Relaxed point defects in SrN8Hf8C2 (P2/c)

Each is one defect in a periodic cell, named by the atoms that it adds and removes. Nearby atoms may have rearranged, and its site needn't be the most stable one. Unless it was free, the lattice is the bulk crystal's, which may come from another functional.

One interstitial He atom (C4HeHf16N16Sr2), relaxed in r2SCAN with the lattice free:
39
Lattice="0.6921 0.0001 -5.5617 -0.0015 -6.4631 -0.0001 -14.2509 -0.0034 0.0231" pbc="T T T"
N -1.405 -4.023 -5.36
N -1.307 -0.748 -5.407
Hf -7.779 -5.621 -5.236
Hf -7.768 -2.386 -5.242
N -3.852 -5.63 -4.752
N -3.842 -2.383 -4.75
Hf -10.633 -3.986 -4.676
Hf -10.661 -0.774 -4.631
He 0.516 -2.45 -4.167
Sr -13.726 -5.206 -4.137
C -6.601 -4.006 -4.15
C -6.6 -0.771 -4.15
Hf -2.539 -0.776 -3.668
Hf -2.571 -3.988 -3.623
N -9.351 -5.629 -3.547
N -9.36 -2.382 -3.549
Hf -5.424 -5.622 -3.063
Hf -5.434 -2.386 -3.056
N -11.798 -4.021 -2.939
N -11.895 -0.746 -2.892
N -1.65 -5.647 -2.626
N -1.748 -2.372 -2.579
Hf -8.115 -4.006 -2.462
Hf -8.124 -0.771 -2.455
N -4.188 -4.011 -1.97
N -4.198 -0.763 -1.971
Hf -10.979 -2.405 -1.894
Hf -11.012 -5.617 -1.85
C -6.948 -5.622 -1.369
C -6.947 -2.387 -1.369
Sr -14.072 -1.18 -1.357
Hf -2.884 -5.619 -0.887
N -9.706 -4.01 -0.767
Hf -2.914 -2.407 -0.843
N -9.695 -0.762 -0.767
Hf -5.78 -4.007 -0.276
Hf -5.77 -0.772 -0.282
N -12.144 -2.37 -0.159
N -12.245 -5.644 -0.111
